Relaxed surfaces of CdMg3S4 (Pm-3m)

Miller indices refer to the conventional cell with roughly a = 5.3 Å. A slab's termination, or an adsorbate's site, needn't be the most stable one. Unless it was free, the lattice is the bulk crystal's, which may come from another functional.

A (100) slab (3 Cd, 9 Mg and 12 S atoms), relaxed in r2SCAN with the first 8 atoms held:
24
Lattice="5.2845 0 0 0 5.2845 0 0 0 27.5913" pbc="T T F"
Cd 0 0 12.475
S 2.642 0 12.475
S 0 2.642 12.475
Mg 2.642 2.642 12.475
S 0 0 15.117
Mg 2.642 0 15.117
Mg 0 2.642 15.117
S 2.642 2.642 15.117
Cd 0 0 7.178
S 2.642 0 7.153
S 0 2.642 7.153
Mg 2.642 2.642 7.382
S 0 0 9.819
Mg 2.642 0 9.797
Mg 0 2.642 9.797
S 2.642 2.642 9.877
S 2.642 0 17.721
S 0 2.642 17.721
Mg 2.642 2.642 17.755
Cd 0 0 17.861
Mg 2.642 0 20.236
Mg 0 2.642 20.236
S 2.642 2.642 20.362
S 0 0 20.566

A (110) slab (3 Cd, 9 Mg and 12 S atoms), relaxed in r2SCAN:
24
Lattice="5.2845 0 0 0 7.4734 0 0 0 25.5902" pbc="T T F"
S 0 1.706 7.19
Mg 2.642 1.809 7.585
Cd 0 3.595 8.97
S 2.642 3.763 9.041
S 2.642 0.018 9.178
Mg 0 0.198 9.22
S 0 5.596 10.79
Mg 2.642 5.606 10.874
S 0 1.929 11.029
Mg 2.642 1.907 10.953
Mg 0 3.808 12.795
S 2.642 3.806 12.795
Cd 0 7.412 12.795
S 2.642 7.456 12.795
S 0 1.929 14.561
Mg 2.642 1.907 14.637
Mg 2.642 5.606 14.716
S 0 5.596 14.8
S 2.642 0.018 16.412
Mg 0 0.198 16.37
S 2.642 3.763 16.549
Cd 0 3.595 16.62
Mg 2.642 1.809 18.005
S 0 1.706 18.4

A (310) slab (7 Cd, 21 Mg and 28 S atoms), relaxed in r2SCAN with the first 20 atoms held:
56
Lattice="5.2845 0 0 0 16.7111 0 0 0 27.7489" pbc="T T F"
S 0 7.52 12.203
Mg 2.642 7.52 12.203
S 0 15.876 12.203
Mg 2.642 15.876 12.203
Mg 0 5.013 13.039
S 2.642 5.013 13.039
Cd 0 13.369 13.039
S 2.642 13.369 13.039
S 0 2.507 13.874
Mg 2.642 2.507 13.874
S 0 10.862 13.874
Mg 2.642 10.862 13.874
Mg 0 0 14.71
S 2.642 0 14.71
Cd 0 8.356 14.71
S 2.642 8.356 14.71
S 0 5.849 15.546
Mg 2.642 5.849 15.546
S 0 14.204 15.546
Mg 2.642 14.204 15.546
S 0 14.189 7.284
Mg 2.642 13.934 7.592
S 2.642 11.513 8.003
Cd 0 11.683 8.009
S 0 9.145 8.83
Mg 2.642 9.161 9.069
Cd 0 6.663 9.677
S 2.642 6.66 9.675
Mg 0 14.733 9.761
S 2.642 14.924 9.795
S 0 4.188 10.489
S 0 12.387 10.594
Mg 2.642 12.457 10.561
Mg 2.642 4.22 10.695
Mg 0 9.934 11.327
Cd 0 1.729 11.399
S 2.642 1.712 11.353
S 2.642 10.001 11.435
Mg 0 11.569 16.23
S 2.642 3.372 16.312
S 2.642 11.655 16.356
Cd 0 3.426 16.489
S 0 0.899 17.122
Mg 2.642 9.177 17.069
Mg 2.642 0.87 17.171
S 0 9.24 17.366
Mg 0 6.71 17.902
S 2.642 6.729 18.016
S 2.642 15.094 18.055
Cd 0 15.196 18.163
Mg 2.642 4.277 18.683
S 0 4.338 19.03
Mg 0 1.778 19.514
S 2.642 1.907 19.608
Mg 2.642 16.272 20.205
S 0 16.184 20.59

A (210) slab (5 Cd, 15 Mg and 20 S atoms), relaxed in r2SCAN with the first 16 atoms held:
40
Lattice="5.2845 0 0 0 11.8165 0 0 0 25.0149" pbc="T T F"
Cd 0 2.363 10.735
S 2.642 2.363 10.735
S 0 8.272 10.735
Mg 2.642 8.272 10.735
S 0 0 11.917
Mg 2.642 0 11.917
Mg 0 5.908 11.917
S 2.642 5.908 11.917
S 0 3.545 13.098
Mg 2.642 3.545 13.098
Cd 0 9.453 13.098
S 2.642 9.453 13.098
Mg 0 1.182 14.28
S 2.642 1.182 14.28
S 0 7.09 14.28
Mg 2.642 7.09 14.28
S 0 9.434 7.096
S 2.642 3.401 7.189
Mg 0 3.314 7.493
Mg 2.642 9.277 7.475
S 0 1.076 8.341
Cd 0 7.206 8.319
S 2.642 7.063 8.408
Mg 2.642 1.302 8.498
Mg 2.642 4.696 9.389
Mg 0 10.585 9.414
S 0 4.807 9.453
S 2.642 10.689 9.495
S 2.642 4.693 15.614
S 0 10.624 15.6
Mg 2.642 10.715 15.641
Cd 0 4.843 15.778
Mg 2.642 2.243 16.512
Mg 0 8.221 16.493
S 2.642 8.353 16.532
S 0 2.378 16.582
Mg 2.642 6.223 17.594
Cd 0 0.168 17.819
S 2.642 0.179 17.918
S 0 6.246 18.009
